Relaxed crystal structures

La2ThO4I2 (I4/mmm), relaxed in r2SCAN+D4:
{"group": "I4/mmm", "cell": {"a": 4.054, "c": 24.642}, "sites": [["Th", "2a", 0, 0, 0], ["O", "8g", 0, 0.5, 0.0556], ["La", "4e", 0, 0, 0.3939], ["I", "4e", 0, 0, 0.1841]]}

La2ZnO2I4 (P-4m2), relaxed in r2SCAN+D4:
{"group": "P-4m2", "cell": {"a": 4.154, "c": 15.715}, "sites": [["O", "1a", 0, 0, 0], ["O", "1b", 0.5, 0.5, 0], ["La", "2g", 0, 0.5, 0.0755], ["I", "2g", 0, 0.5, 0.8044], ["I", "2g", 0, 0.5, 0.3981], ["Zn", "1d", 0, 0, 0.5]]}

LaCuOI2 (P4/nmm), relaxed in r2SCAN+D4:
{"group": "P4/nmm", "origin": 2, "cell": {"a": 4.137, "c": 15.669}, "sites": [["O", "2a", 0.75, 0.25, 0], ["La", "2c", 0.25, 0.25, 0.0762], ["I", "2c", 0.25, 0.25, 0.803], ["I", "2c", 0.25, 0.25, 0.3946], ["Cu", "2b", 0.75, 0.25, 0.5]]}

LiLaOI2 (P4/nmm), relaxed in r2SCAN+D4:
{"group": "P4/nmm", "origin": 2, "cell": {"a": 4.228, "c": 15.718}, "sites": [["O", "2a", 0.75, 0.25, 0], ["La", "2c", 0.25, 0.25, 0.0732], ["I", "2c", 0.25, 0.25, 0.8086], ["I", "2c", 0.25, 0.25, 0.3943], ["Li", "2b", 0.75, 0.25, 0.5]]}
